Relaxed crystal structures

Gd3Ag2Al7 (R-3m), relaxed in r2SCAN:
{"group": "R-3m", "cell": {"a": 5.564, "c": 26.305}, "sites": [["Gd", "3a", 0, 0, 0], ["Gd", "6c", 0, 0, 0.1425], ["Ag", "6c", 0, 0, 0.3356], ["Al", "3b", 0, 0, 0.5], ["Al", "18h", 0.1632, 0.8368, 0.2504]]}

GdAgGe (P63mc), relaxed in r2SCAN:
{"group": "P6_3mc", "cell": {"a": 4.49, "c": 7.392}, "sites": [["Gd", "2a", 0, 0, 0], ["Ag", "2b", "1/3", "2/3", 0.2816], ["Ge", "2b", "1/3", "2/3", 0.7074]]}

Gd3AgGa5 (P-62m), relaxed in r2SCAN:
{"group": "P-62m", "cell": {"a": 7.657, "c": 3.728}, "sites": [["Gd", "3g", 0.6636, 0, 0.5], ["Ag", "1a", 0, 0, 0], ["Ga", "2c", "1/3", "2/3", 0], ["Ga", "3f", 0.3357, 0, 0]]}

Gd3AgGa5 (R32), relaxed in r2SCAN:
{"group": "R32", "cell": {"a": 7.582, "c": 11.523}, "sites": [["Gd", "9e", 0.6675, 0, 0.5], ["Ag", "3a", 0, 0, 0], ["Ga", "6c", 0, 0, 0.3273], ["Ga", "9d", 0.3395, 0, 0]]}

Gd2AgGa3 (P3m1), relaxed in r2SCAN:
{"group": "P3m1", "cell": {"a": 4.483, "c": 7.351}, "sites": [["Gd", "1a", 0, 0, 0], ["Gd", "1a", 0, 0, 0.4824], ["Ag", "1b", "1/3", "2/3", 0.27], ["Ga", "1c", "2/3", "1/3", 0.211], ["Ga", "1b", "1/3", "2/3", 0.6984], ["Ga", "1c", "2/3", "1/3", 0.7879]]}
